Relaxed crystal structures

ErPd2Si2 (I4/mmm), relaxed in r2SCAN:
{"group": "I4/mmm", "cell": {"a": 4.108, "c": 9.902}, "sites": [["Er", "2a", 0, 0, 0], ["Pd", "4d", 0, 0.5, 0.25], ["Si", "4e", 0, 0, 0.3838]]}

CePd2Si2 (I4/mmm), relaxed in r2SCAN:
{"group": "I4/mmm", "cell": {"a": 4.232, "c": 9.909}, "sites": [["Ce", "2a", 0, 0, 0], ["Pd", "4d", 0, 0.5, 0.25], ["Si", "4e", 0, 0, 0.3809]]}

ErPdSi (Pmmn), relaxed in r2SCAN:
{"group": "Pmmn", "origin": 2, "cell": {"a": 4.292, "b": 13.775, "c": 7.39}, "sites": [["Er", "2a", 0.25, 0.25, 0.1996], ["Er", "2b", 0.25, 0.75, 0.2087], ["Er", "4e", 0.25, 0.0018, 0.2893], ["Pd", "4e", 0.25, 0.1412, 0.5757], ["Pd", "4e", 0.25, 0.594, 0.9185], ["Si", "4e", 0.25, 0.1047, 0.9074], ["Si", "4e", 0.25, 0.657, 0.5915]]}
